Relaxed structures from a DFT study of Ru(EtCp)2 adsorbed on Al-terminated RuAl(100) precovered with 4.3 C2H5 per nm²

They can include metastable forms and reference structures, such as a clean host or a free molecule. Learned potentials proposed many of the starting structures, and made any amorphous part.

A slab (Al72C14H35Ru54), relaxed in rev-vdW-DF2 with the first 72 atoms held:
175
Lattice="12.6974 0 0 0 12.6974 0 0 0 27.5" pbc="T T F"
Al 0 0 6
Al 4.233 0 6
Al 8.465 0 6
Al 2.116 2.116 6
Al 6.349 2.116 6
Al 10.581 2.116 6
Al 0 4.233 6
Al 4.233 4.233 6
Al 8.465 4.233 6
Al 2.116 6.349 6
Al 6.349 6.349 6
Al 10.581 6.349 6
Al 0 8.465 6
Al 4.233 8.465 6
Al 8.465 8.465 6
Al 2.116 10.581 6
Al 6.349 10.581 6
Al 10.581 10.581 6
Ru 2.116 0 7.496
Ru 6.349 0 7.496
Ru 10.581 0 7.496
Ru 0 2.116 7.496
Ru 4.233 2.116 7.496
Ru 8.465 2.116 7.496
Ru 2.116 4.233 7.496
Ru 6.349 4.233 7.496
Ru 10.581 4.233 7.496
Ru 0 6.349 7.496
Ru 4.233 6.349 7.496
Ru 8.465 6.349 7.496
Ru 2.116 8.465 7.496
Ru 6.349 8.465 7.496
Ru 10.581 8.465 7.496
Ru 0 10.581 7.496
Ru 4.233 10.581 7.496
Ru 8.465 10.581 7.496
Al 0 0 8.993
Al 4.233 0 8.993
Al 8.465 0 8.993
Al 2.116 2.116 8.993
Al 6.349 2.116 8.993
Al 10.581 2.116 8.993
Al 0 4.233 8.993
Al 4.233 4.233 8.993
Al 8.465 4.233 8.993
Al 2.116 6.349 8.993
Al 6.349 6.349 8.993
Al 10.581 6.349 8.993
Al 0 8.465 8.993
Al 4.233 8.465 8.993
Al 8.465 8.465 8.993
Al 2.116 10.581 8.993
Al 6.349 10.581 8.993
Al 10.581 10.581 8.993
Ru 2.116 0 10.489
Ru 6.349 0 10.489
Ru 10.581 0 10.489
Ru 0 2.116 10.489
Ru 4.233 2.116 10.489
Ru 8.465 2.116 10.489
Ru 2.116 4.233 10.489
Ru 6.349 4.233 10.489
Ru 10.581 4.233 10.489
Ru 0 6.349 10.489
Ru 4.233 6.349 10.489
Ru 8.465 6.349 10.489
Ru 2.116 8.465 10.489
Ru 6.349 8.465 10.489
Ru 10.581 8.465 10.489
Ru 0 10.581 10.489
Ru 4.233 10.581 10.489
Ru 8.465 10.581 10.489
Al 4.233 0.001 11.956
Al 8.464 -0.001 11.952
Al 2.126 2.113 11.982
Al 6.341 2.122 11.982
Al 10.578 2.116 11.963
Al -0.001 4.24 11.952
Al 4.235 4.231 11.956
Al 8.464 4.233 11.955
Al 6.349 6.34 11.985
Al 2.111 6.355 12.001
Al 10.583 6.359 11.992
Al 0.006 8.463 11.967
Al 4.225 8.463 11.955
Al 8.469 8.463 11.955
Al 2.106 10.577 11.993
Al 6.35 10.583 11.964
Al 10.588 10.574 11.982
Al 0.001 12.692 11.954
Ru 2.117 0.005 13.512
Ru 6.351 0.028 13.517
Ru 0.026 2.119 13.492
Ru 4.231 2.111 13.518
Ru 8.436 2.112 13.512
Ru 2.115 4.225 13.498
Ru 6.354 4.233 13.512
Ru 10.576 4.262 13.506
Ru -0.001 6.348 13.53
Ru 8.461 6.346 13.518
Ru 4.232 6.351 13.506
Ru 6.347 8.437 13.5
Ru 2.12 8.464 13.542
Ru 10.583 8.467 13.519
Ru -0.001 10.581 13.523
Ru 4.205 10.579 13.501
Ru 8.492 10.585 13.513
Ru 10.579 12.67 13.511
Al 0.002 0.006 14.749
Al 10.583 2.119 14.719
Al 4.231 4.233 14.732
Al 8.463 8.463 14.748
Al 6.345 10.577 14.722
Al 8.465 0.002 14.772
Al 0 4.231 14.751
Al 8.464 4.231 14.764
Al 0.004 8.462 14.768
Al 4.234 8.463 14.767
Al 4.231 12.693 14.759
Al 2.126 6.327 15.05
Al 6.341 6.326 15.043
Al 2.131 2.116 15.05
Al 6.322 2.141 15.053
Al 10.574 6.372 15.054
Al 2.1 10.6 15.052
Al 10.6 10.564 15.056
C 2.061 2.074 17.069
C 6.376 2.232 17.07
C 2.129 6.067 17.053
C 6.195 6.396 17.059
C 10.521 6.36 17.072
H 4.556 7.862 17.13
C 10.486 10.627 17.074
C 2.156 10.85 17.056
H 7.841 3.866 17.215
H 1.543 5.146 17.23
H 8.758 11.982 17.216
H 3.968 12.103 17.152
H 0.278 0.799 17.289
H 1.431 11.649 17.297
H 2.81 1.341 17.417
H 5.486 2.797 17.408
H 12.104 4.887 17.427
H 5.624 5.506 17.387
H 3.156 5.808 17.376
H 9.474 6.527 17.389
H 11.077 7.245 17.436
H 9.976 9.705 17.411
H 10.33 0.084 17.456
H 6.248 1.213 17.483
H 8.532 2.247 17.468
H 12.648 2.525 17.48
H 2.41 3.05 17.454
H 10.467 4.208 17.489
H 7.199 6.28 17.508
H 0.631 7.598 17.546
H 6.164 8.55 17.457
H 4.249 10.401 17.546
H 11.509 10.566 17.492
C 5.538 7.656 17.619
H 1.766 9.949 17.556
C 0.702 1.745 17.691
C 7.638 2.865 17.659
C 11.065 5.1 17.747
C 3.514 11.217 17.655
C 9.774 11.849 17.657
C 1.586 7.194 17.933
H 2.291 8.038 17.976
H 7.582 3.036 18.748
H 5.312 7.6 18.699
H 3.465 11.484 18.725
H 9.616 11.792 18.747
H 0.743 1.617 18.787
H 11.09 5.168 18.849
H 1.393 6.876 18.972

A slab (Al72C14H35Ru54), relaxed in rev-vdW-DF2 with the first 72 atoms held:
175
Lattice="12.6974 0 0 0 12.6974 0 0 0 27.5" pbc="T T F"
Al 0 0 6
Al 4.233 0 6
Al 8.465 0 6
Al 2.116 2.116 6
Al 6.349 2.116 6
Al 10.581 2.116 6
Al 0 4.233 6
Al 4.233 4.233 6
Al 8.465 4.233 6
Al 2.116 6.349 6
Al 6.349 6.349 6
Al 10.581 6.349 6
Al 0 8.465 6
Al 4.233 8.465 6
Al 8.465 8.465 6
Al 2.116 10.581 6
Al 6.349 10.581 6
Al 10.581 10.581 6
Ru 2.116 0 7.496
Ru 6.349 0 7.496
Ru 10.581 0 7.496
Ru 0 2.116 7.496
Ru 4.233 2.116 7.496
Ru 8.465 2.116 7.496
Ru 2.116 4.233 7.496
Ru 6.349 4.233 7.496
Ru 10.581 4.233 7.496
Ru 0 6.349 7.496
Ru 4.233 6.349 7.496
Ru 8.465 6.349 7.496
Ru 2.116 8.465 7.496
Ru 6.349 8.465 7.496
Ru 10.581 8.465 7.496
Ru 0 10.581 7.496
Ru 4.233 10.581 7.496
Ru 8.465 10.581 7.496
Al 0 0 8.993
Al 4.233 0 8.993
Al 8.465 0 8.993
Al 2.116 2.116 8.993
Al 6.349 2.116 8.993
Al 10.581 2.116 8.993
Al 0 4.233 8.993
Al 4.233 4.233 8.993
Al 8.465 4.233 8.993
Al 2.116 6.349 8.993
Al 6.349 6.349 8.993
Al 10.581 6.349 8.993
Al 0 8.465 8.993
Al 4.233 8.465 8.993
Al 8.465 8.465 8.993
Al 2.116 10.581 8.993
Al 6.349 10.581 8.993
Al 10.581 10.581 8.993
Ru 2.116 0 10.489
Ru 6.349 0 10.489
Ru 10.581 0 10.489
Ru 0 2.116 10.489
Ru 4.233 2.116 10.489
Ru 8.465 2.116 10.489
Ru 2.116 4.233 10.489
Ru 6.349 4.233 10.489
Ru 10.581 4.233 10.489
Ru 0 6.349 10.489
Ru 4.233 6.349 10.489
Ru 8.465 6.349 10.489
Ru 2.116 8.465 10.489
Ru 6.349 8.465 10.489
Ru 10.581 8.465 10.489
Ru 0 10.581 10.489
Ru 4.233 10.581 10.489
Ru 8.465 10.581 10.489
Al 0.002 4.237 11.947
Al 4.233 0 11.954
Al 8.465 0.001 11.952
Al 2.127 2.115 11.981
Al 6.343 2.125 11.982
Al 10.578 2.111 11.961
Al 4.237 4.234 11.958
Al 8.461 4.235 11.957
Al 6.35 6.34 11.99
Al 2.115 6.358 12.001
Al 10.578 6.359 11.989
Al 0.004 8.466 11.967
Al 4.225 8.462 11.958
Al 8.47 8.461 11.958
Al 2.105 10.577 11.994
Al 6.348 10.582 11.963
Al 10.589 10.569 11.984
Al -0.001 12.691 11.954
Ru 2.119 0.009 13.507
Ru 6.35 0.028 13.511
Ru 0.028 2.114 13.493
Ru 4.233 2.113 13.514
Ru 8.437 2.115 13.518
Ru 2.116 4.227 13.495
Ru 6.352 4.233 13.519
Ru 10.58 4.256 13.49
Ru 8.465 6.346 13.529
Ru 4.231 6.353 13.514
Ru 12.695 6.35 13.514
Ru 6.348 8.438 13.502
Ru 2.119 8.468 13.546
Ru 10.581 8.457 13.528
Ru 4.202 10.579 13.505
Ru 8.493 10.584 13.51
Ru 12.695 10.582 13.523
Ru 10.577 12.667 13.515
Al 0.003 0.003 14.747
Al 10.585 2.12 14.719
Al 0.001 4.231 14.736
Al 4.23 4.235 14.738
Al 6.346 10.58 14.718
Al 8.462 -0.001 14.77
Al 8.468 4.231 14.764
Al 0.002 8.462 14.768
Al 4.234 8.465 14.773
Al 8.461 8.463 14.76
Al 4.233 12.695 14.755
Al 2.136 2.123 15.047
Al 2.116 6.324 15.044
Al 6.346 6.333 15.048
Al 6.326 2.137 15.056
Al 10.582 6.347 15.055
Al 2.09 10.608 15.054
Al 10.601 10.555 15.058
C 6.415 2.082 17.074
C 2.111 2.184 17.066
H 8.817 4.739 17.133
C 2.013 6.125 17.053
C 10.509 6.153 17.07
C 6.213 6.435 17.066
H 4.502 7.817 17.112
C 10.525 10.469 17.077
C 2.092 10.947 17.05
H 8.193 0.799 17.242
H 1.328 5.276 17.247
H 8.911 8.979 17.218
H 1.427 11.819 17.21
H 3.981 12.075 17.175
H 6.882 3.024 17.421
H 0.148 3.11 17.412
H 2.695 3.072 17.378
H 10.409 3.979 17.357
H 5.696 5.522 17.419
H 2.995 5.787 17.437
H 0.616 7.78 17.424
H 6.075 8.592 17.426
H 11.359 9.826 17.418
H 0.123 1.343 17.477
H 2.675 1.315 17.451
H 5.384 2.103 17.475
H 11.538 6.195 17.471
H 7.226 6.389 17.505
H 9.998 7.041 17.487
H 8.375 10.649 17.476
H 10.744 11.473 17.489
H 6.65 12.635 17.459
C 9.825 4.887 17.588
C 5.493 7.671 17.603
H 1.604 10.114 17.583
H 4.13 10.372 17.628
C 7.167 0.89 17.668
C 0.736 2.228 17.735
C 9.211 9.954 17.666
C 3.45 11.239 17.688
C 1.548 7.346 17.844
H 2.3 8.149 17.82
H 9.647 4.894 18.677
H 5.27 7.624 18.684
H 3.383 11.54 18.748
H 7.305 0.952 18.761
H 0.79 2.273 18.837
H 9.254 9.777 18.755
H 1.334 7.126 18.904

A slab (Al72C14H35Ru54), relaxed in rev-vdW-DF2 with the first 72 atoms held:
175
Lattice="12.6974 0 0 0 12.6974 0 0 0 27.5" pbc="T T F"
Al 0 0 6
Al 4.233 0 6
Al 8.465 0 6
Al 2.116 2.116 6
Al 6.349 2.116 6
Al 10.581 2.116 6
Al 0 4.233 6
Al 4.233 4.233 6
Al 8.465 4.233 6
Al 2.116 6.349 6
Al 6.349 6.349 6
Al 10.581 6.349 6
Al 0 8.465 6
Al 4.233 8.465 6
Al 8.465 8.465 6
Al 2.116 10.581 6
Al 6.349 10.581 6
Al 10.581 10.581 6
Ru 2.116 0 7.496
Ru 6.349 0 7.496
Ru 10.581 0 7.496
Ru 0 2.116 7.496
Ru 4.233 2.116 7.496
Ru 8.465 2.116 7.496
Ru 2.116 4.233 7.496
Ru 6.349 4.233 7.496
Ru 10.581 4.233 7.496
Ru 0 6.349 7.496
Ru 4.233 6.349 7.496
Ru 8.465 6.349 7.496
Ru 2.116 8.465 7.496
Ru 6.349 8.465 7.496
Ru 10.581 8.465 7.496
Ru 0 10.581 7.496
Ru 4.233 10.581 7.496
Ru 8.465 10.581 7.496
Al 0 0 8.993
Al 4.233 0 8.993
Al 8.465 0 8.993
Al 2.116 2.116 8.993
Al 6.349 2.116 8.993
Al 10.581 2.116 8.993
Al 0 4.233 8.993
Al 4.233 4.233 8.993
Al 8.465 4.233 8.993
Al 2.116 6.349 8.993
Al 6.349 6.349 8.993
Al 10.581 6.349 8.993
Al 0 8.465 8.993
Al 4.233 8.465 8.993
Al 8.465 8.465 8.993
Al 2.116 10.581 8.993
Al 6.349 10.581 8.993
Al 10.581 10.581 8.993
Ru 2.116 0 10.489
Ru 6.349 0 10.489
Ru 10.581 0 10.489
Ru 0 2.116 10.489
Ru 4.233 2.116 10.489
Ru 8.465 2.116 10.489
Ru 2.116 4.233 10.489
Ru 6.349 4.233 10.489
Ru 10.581 4.233 10.489
Ru 0 6.349 10.489
Ru 4.233 6.349 10.489
Ru 8.465 6.349 10.489
Ru 2.116 8.465 10.489
Ru 6.349 8.465 10.489
Ru 10.581 8.465 10.489
Ru 0 10.581 10.489
Ru 4.233 10.581 10.489
Ru 8.465 10.581 10.489
Al 4.234 0 11.955
Al 8.464 -0.001 11.952
Al 2.126 2.114 11.982
Al 6.342 2.122 11.981
Al 10.579 2.117 11.963
Al -0.001 4.24 11.953
Al 4.235 4.232 11.956
Al 8.465 4.233 11.955
Al 6.35 6.341 11.985
Al 2.112 6.355 12.002
Al 10.583 6.359 11.992
Al 0.007 8.462 11.967
Al 4.225 8.464 11.956
Al 8.469 8.463 11.955
Al 2.106 10.576 11.993
Al 6.349 10.583 11.965
Al 10.587 10.574 11.981
Al 0.001 12.693 11.954
Ru 2.118 0.005 13.509
Ru 6.352 0.028 13.517
Ru 0.028 2.119 13.495
Ru 4.232 2.111 13.515
Ru 8.437 2.112 13.512
Ru 2.115 4.225 13.499
Ru 6.355 4.232 13.51
Ru 10.577 4.263 13.507
Ru 0 6.348 13.53
Ru 8.462 6.346 13.517
Ru 4.233 6.352 13.506
Ru 6.347 8.437 13.501
Ru 2.12 8.465 13.543
Ru 10.583 8.468 13.517
Ru 4.204 10.58 13.505
Ru 8.491 10.585 13.513
Ru 12.695 10.581 13.519
Ru 10.579 12.671 13.51
Al 0.002 0.005 14.747
Al 10.584 2.119 14.72
Al 4.233 4.233 14.732
Al 8.463 8.463 14.747
Al 6.345 10.577 14.724
Al 8.466 0.002 14.772
Al 0.001 4.231 14.754
Al 8.465 4.231 14.763
Al 0.004 8.463 14.766
Al 4.234 8.463 14.77
Al 4.231 12.694 14.758
Al 6.343 6.324 15.042
Al 2.135 2.116 15.05
Al 6.323 2.142 15.053
Al 2.127 6.326 15.05
Al 10.574 6.375 15.054
Al 2.094 10.601 15.052
Al 10.6 10.564 15.056
C 2.097 2.079 17.069
C 6.38 2.231 17.07
C 2.151 6.086 17.055
C 6.211 6.384 17.059
C 10.525 6.379 17.071
H 4.59 7.866 17.147
C 10.483 10.627 17.073
C 2.104 10.869 17.055
H 7.857 3.854 17.213
H 3.989 11.997 17.217
H 8.77 12 17.212
H 1.564 5.171 17.261
H 1.434 11.725 17.256
H 0.267 0.888 17.35
H 2.814 1.308 17.406
H 5.494 2.802 17.409
H 2.506 3.037 17.442
H 12.116 4.921 17.44
H 5.633 5.498 17.386
H 3.182 5.83 17.366
H 9.478 6.546 17.39
H 11.079 7.269 17.425
H 9.962 9.709 17.408
H 10.35 0.084 17.457
H 6.245 1.213 17.482
H 8.537 2.231 17.467
H 0.014 2.63 17.496
H 10.484 4.229 17.5
H 7.217 6.253 17.5
H 6.206 8.537 17.465
H 1.625 10.008 17.55
H 11.505 10.554 17.493
H 0.649 7.608 17.558
C 5.572 7.648 17.63
H 4.145 10.28 17.612
C 0.735 1.825 17.72
C 7.647 2.854 17.658
C 3.462 11.142 17.701
C 9.783 11.855 17.655
C 11.075 5.127 17.755
C 1.629 7.235 17.917
H 2.318 8.093 17.896
H 7.592 3.027 18.747
H 5.355 7.591 18.711
H 9.62 11.798 18.745
H 0.788 1.73 18.818
H 3.393 11.405 18.771
H 11.096 5.201 18.856
H 1.488 6.954 18.975

A slab (Al72C14H35Ru54), relaxed in rev-vdW-DF2 with the first 72 atoms held:
175
Lattice="12.6974 0 0 0 12.6974 0 0 0 27.5" pbc="T T F"
Al 0 0 6
Al 4.233 0 6
Al 8.465 0 6
Al 2.116 2.116 6
Al 6.349 2.116 6
Al 10.581 2.116 6
Al 0 4.233 6
Al 4.233 4.233 6
Al 8.465 4.233 6
Al 2.116 6.349 6
Al 6.349 6.349 6
Al 10.581 6.349 6
Al 0 8.465 6
Al 4.233 8.465 6
Al 8.465 8.465 6
Al 2.116 10.581 6
Al 6.349 10.581 6
Al 10.581 10.581 6
Ru 2.116 0 7.496
Ru 6.349 0 7.496
Ru 10.581 0 7.496
Ru 0 2.116 7.496
Ru 4.233 2.116 7.496
Ru 8.465 2.116 7.496
Ru 2.116 4.233 7.496
Ru 6.349 4.233 7.496
Ru 10.581 4.233 7.496
Ru 0 6.349 7.496
Ru 4.233 6.349 7.496
Ru 8.465 6.349 7.496
Ru 2.116 8.465 7.496
Ru 6.349 8.465 7.496
Ru 10.581 8.465 7.496
Ru 0 10.581 7.496
Ru 4.233 10.581 7.496
Ru 8.465 10.581 7.496
Al 0 0 8.993
Al 4.233 0 8.993
Al 8.465 0 8.993
Al 2.116 2.116 8.993
Al 6.349 2.116 8.993
Al 10.581 2.116 8.993
Al 0 4.233 8.993
Al 4.233 4.233 8.993
Al 8.465 4.233 8.993
Al 2.116 6.349 8.993
Al 6.349 6.349 8.993
Al 10.581 6.349 8.993
Al 0 8.465 8.993
Al 4.233 8.465 8.993
Al 8.465 8.465 8.993
Al 2.116 10.581 8.993
Al 6.349 10.581 8.993
Al 10.581 10.581 8.993
Ru 2.116 0 10.489
Ru 6.349 0 10.489
Ru 10.581 0 10.489
Ru 0 2.116 10.489
Ru 4.233 2.116 10.489
Ru 8.465 2.116 10.489
Ru 2.116 4.233 10.489
Ru 6.349 4.233 10.489
Ru 10.581 4.233 10.489
Ru 0 6.349 10.489
Ru 4.233 6.349 10.489
Ru 8.465 6.349 10.489
Ru 2.116 8.465 10.489
Ru 6.349 8.465 10.489
Ru 10.581 8.465 10.489
Ru 0 10.581 10.489
Ru 4.233 10.581 10.489
Ru 8.465 10.581 10.489
Al 8.463 4.238 11.95
Al 0 0.001 11.953
Al 4.231 0.001 11.954
Al 2.122 2.123 11.981
Al 6.339 2.117 11.981
Al 10.584 2.112 11.962
Al 0.002 4.234 11.955
Al 4.229 4.234 11.957
Al 2.116 6.34 11.988
Al 6.351 6.358 12.002
Al 10.582 6.358 11.989
Al 4.239 8.463 11.957
Al 8.459 8.465 11.967
Al 12.693 8.463 11.956
Al 2.116 10.583 11.964
Al 6.36 10.578 11.993
Al 10.573 10.571 11.984
Al 8.466 12.692 11.954
Ru 2.112 0.027 13.514
Ru 6.346 0.011 13.506
Ru 0.029 2.116 13.515
Ru 4.231 2.114 13.513
Ru 8.437 2.114 13.494
Ru 2.111 4.232 13.515
Ru 6.35 4.23 13.499
Ru 10.581 4.257 13.495
Ru 0.002 6.344 13.521
Ru 8.467 6.349 13.521
Ru 4.233 6.353 13.512
Ru 2.117 8.438 13.501
Ru 6.345 8.47 13.544
Ru 10.578 8.459 13.522
Ru 4.262 10.581 13.503
Ru 8.465 10.583 13.524
Ru 12.67 10.583 13.514
Ru 10.587 12.666 13.515
Al 10.578 2.117 14.718
Al 4.235 4.235 14.736
Al 8.464 4.23 14.745
Al 0.001 8.459 14.748
Al 2.121 10.58 14.723
Al 0.001 0.001 14.773
Al 4.232 -0.001 14.753
Al 8.464 0.004 14.75
Al 12.693 4.231 14.764
Al 4.232 8.466 14.771
Al 8.461 8.464 14.768
Al 6.327 2.125 15.047
Al 2.119 6.329 15.044
Al 6.344 6.329 15.047
Al 2.141 2.138 15.055
Al 10.585 6.356 15.053
Al 10.56 10.549 15.059
Al 6.37 10.61 15.056
C 6.342 10.97 17.049
C 2.097 2.053 17.073
C 6.358 2.239 17.064
H 12.298 4.696 17.143
C 6.412 6.176 17.059
C 10.715 6.231 17.068
C 2.253 6.409 17.061
H 3.906 7.858 17.129
C 10.559 10.524 17.078
H 0.823 0.27 17.248
H 6.954 11.881 17.192
H 4.415 12.028 17.181
H 8.188 3.44 17.286
H 7.09 5.335 17.293
H 3.043 1.593 17.416
H 5.643 3.033 17.357
H 10.66 4.066 17.418
H 2.813 5.515 17.397
H 5.42 5.851 17.431
H 11.318 7.091 17.419
H 7.808 7.834 17.416
H 2.305 8.565 17.447
H 9.886 9.709 17.406
H 11.568 10.224 17.423
H 9.145 12.159 17.427
H 5.945 1.305 17.488
H 8.438 1.707 17.524
H 12.652 1.809 17.463
H 2.113 3.084 17.473
H 1.246 6.309 17.504
H 9.712 6.378 17.51
H 10.844 12.653 17.527
C 11.314 4.933 17.613
C 2.921 7.665 17.617
H 6.878 10.177 17.597
H 4.322 10.318 17.62
C 0.91 1.297 17.671
C 7.718 2.524 17.704
C 4.973 11.206 17.687
C 6.862 7.419 17.824
H 6.117 8.225 17.755
C 10.148 11.829 17.762
H 11.514 4.958 18.698
H 3.143 7.614 18.697
H 5.031 11.5 18.749
H 0.975 1.162 18.765
H 7.663 2.682 18.795
H 7.046 7.23 18.896
H 10.092 11.749 18.861

A slab (Al72C28H53Ru55), relaxed in rev-vdW-DF2 with the first 72 atoms held:
208
Lattice="12.6974 0 0 0 12.6974 0 0 0 32.5" pbc="T T F"
Al 0 0 6
Al 4.233 0 6
Al 8.465 0 6
Al 2.116 2.116 6
Al 6.349 2.116 6
Al 10.581 2.116 6
Al 0 4.233 6
Al 4.233 4.233 6
Al 8.465 4.233 6
Al 2.116 6.349 6
Al 6.349 6.349 6
Al 10.581 6.349 6
Al 0 8.465 6
Al 4.233 8.465 6
Al 8.465 8.465 6
Al 2.116 10.581 6
Al 6.349 10.581 6
Al 10.581 10.581 6
Ru 2.116 0 7.496
Ru 6.349 0 7.496
Ru 10.581 0 7.496
Ru 0 2.116 7.496
Ru 4.233 2.116 7.496
Ru 8.465 2.116 7.496
Ru 2.116 4.233 7.496
Ru 6.349 4.233 7.496
Ru 10.581 4.233 7.496
Ru 0 6.349 7.496
Ru 4.233 6.349 7.496
Ru 8.465 6.349 7.496
Ru 2.116 8.465 7.496
Ru 6.349 8.465 7.496
Ru 10.581 8.465 7.496
Ru 0 10.581 7.496
Ru 4.233 10.581 7.496
Ru 8.465 10.581 7.496
Al 0 0 8.993
Al 4.233 0 8.993
Al 8.465 0 8.993
Al 2.116 2.116 8.993
Al 6.349 2.116 8.993
Al 10.581 2.116 8.993
Al 0 4.233 8.993
Al 4.233 4.233 8.993
Al 8.465 4.233 8.993
Al 2.116 6.349 8.993
Al 6.349 6.349 8.993
Al 10.581 6.349 8.993
Al 0 8.465 8.993
Al 4.233 8.465 8.993
Al 8.465 8.465 8.993
Al 2.116 10.581 8.993
Al 6.349 10.581 8.993
Al 10.581 10.581 8.993
Ru 2.116 0 10.489
Ru 6.349 0 10.489
Ru 10.581 0 10.489
Ru 0 2.116 10.489
Ru 4.233 2.116 10.489
Ru 8.465 2.116 10.489
Ru 2.116 4.233 10.489
Ru 6.349 4.233 10.489
Ru 10.581 4.233 10.489
Ru 0 6.349 10.489
Ru 4.233 6.349 10.489
Ru 8.465 6.349 10.489
Ru 2.116 8.465 10.489
Ru 6.349 8.465 10.489
Ru 10.581 8.465 10.489
Ru 0 10.581 10.489
Ru 4.233 10.581 10.489
Ru 8.465 10.581 10.489
Al 6.351 2.111 11.945
Al 0.002 0.015 11.97
Al 8.468 0.001 11.987
Al 2.108 2.116 11.963
Al 10.585 2.119 11.966
Al 4.222 4.23 11.984
Al 8.478 4.235 11.994
Al 12.695 4.225 11.992
Al 2.116 6.345 11.953
Al 10.577 6.341 11.957
Al 6.353 6.36 11.95
Al 0 8.456 11.953
Al 4.239 8.474 11.993
Al 8.454 8.468 11.99
Al 2.13 10.588 11.958
Al 6.341 10.575 11.965
Al 10.575 10.587 11.95
Al 4.234 12.685 11.993
Ru 2.146 0 13.536
Ru 10.559 0.002 13.531
Ru -0.001 2.14 13.539
Ru 4.229 2.117 13.492
Ru 8.468 2.119 13.511
Ru 2.121 4.232 13.531
Ru 6.35 4.236 13.465
Ru 10.574 4.232 13.542
Ru 0 6.325 13.499
Ru 4.231 6.339 13.491
Ru 8.466 6.355 13.515
Ru 2.138 8.469 13.507
Ru 6.344 8.468 13.523
Ru 10.555 8.47 13.504
Ru 0.007 10.582 13.479
Ru 8.465 10.587 13.518
Ru 6.356 12.69 13.49
Ru 4.225 10.58 13.56
Al 6.347 2.123 14.707
Al 2.121 6.347 14.75
Al 6.344 6.342 14.728
Al 12.694 8.453 14.729
Al 2.128 2.123 14.773
Al 10.571 2.122 14.779
Al 10.577 6.352 14.755
Al 2.107 10.577 14.789
Al 6.349 10.581 14.765
Al 10.591 10.581 14.752
Al 0.002 12.692 14.771
Al 4.277 0.027 15.049
Al 4.256 4.229 15.03
Al 8.437 4.241 15.047
Al 4.235 8.431 15.042
Al 8.441 8.471 15.045
Al 8.446 0.002 15.052
Al 0.004 4.25 15.059
H 2.843 6.249 16.88
C 4.59 0.233 17.046
C 4.499 4.067 17.039
C 8.1 4.393 17.042
C 4.069 8.057 17.032
C 8.687 8.593 17.046
C 8.371 0.134 17.073
H 5.37 1.018 17.126
H 9.477 2.024 17.149
H 5.389 3.42 17.15
C 12.687 4.475 17.066
H 7.226 5.071 17.116
H 12.415 0.455 17.198
H 1.905 7.73 17.24
H 9.042 9.625 17.241
H 7.353 0.485 17.318
H 2.836 2.664 17.321
H 0.907 5.023 17.347
H 11.863 5.174 17.296
H 4.984 7.526 17.343
H 9.552 7.945 17.275
H 5.863 11.155 17.302
H 7.724 3.428 17.433
C 2.862 7.218 17.435
H 4.813 5.037 17.471
H 9.675 5.83 17.545
H 8.439 11.827 17.532
C 12.695 12.126 17.452
H 3.724 0.692 17.551
H 4.072 8.999 17.607
H 2.241 12.259 17.616
C 9.385 1.075 17.718
H 11.621 2.673 17.702
H 12.131 7.905 17.698
H 10.707 11.074 17.676
C 1.335 11.674 17.734
H 10.388 0.631 17.772
H 0.684 2.517 17.765
H 7.157 7.249 17.844
C 11.793 11.044 17.761
C 5.043 11.696 17.821
C 12.549 3.222 17.931
C 3.354 3.483 17.862
H 6.693 8.959 17.866
H 4.224 10.97 17.931
C 9.208 4.915 17.954
C 7.542 8.271 18.005
H 2.585 4.235 18.086
H 10.013 4.176 18.076
C 12.563 9.924 18.232
C 1.249 10.324 18.21
H 2.861 6.904 18.495
H 2.093 9.711 18.516
C 12.023 8.568 18.584
H 9.116 1.379 18.748
H 3.686 3.05 18.822
H 10.939 8.654 18.752
H 5.426 11.926 18.832
H 12.526 3.443 19.015
H 8.845 5.175 18.965
H 7.841 8.335 19.067
Ru 0.147 11.662 19.564
H 1.072 7.813 19.67
H 9.603 10.645 19.685
C 12.679 7.892 19.787
H 12.283 6.874 19.915
H 10.895 0.902 20.547
H 0.795 1.652 20.515
H 8.989 12.075 20.539
H 12.481 8.464 20.704
C 9.285 11.023 20.667
C 11.733 0.295 20.882
C 0.413 0.696 20.866
H 8.392 10.46 20.976
C 11.65 11.656 21.41
C 1.193 12.309 21.378
H 2.275 12.294 21.488
C 10.404 10.869 21.698
C 0.296 11.243 21.711
H 10.674 9.805 21.797
H 0.579 10.28 22.13
H 10.028 11.18 22.691
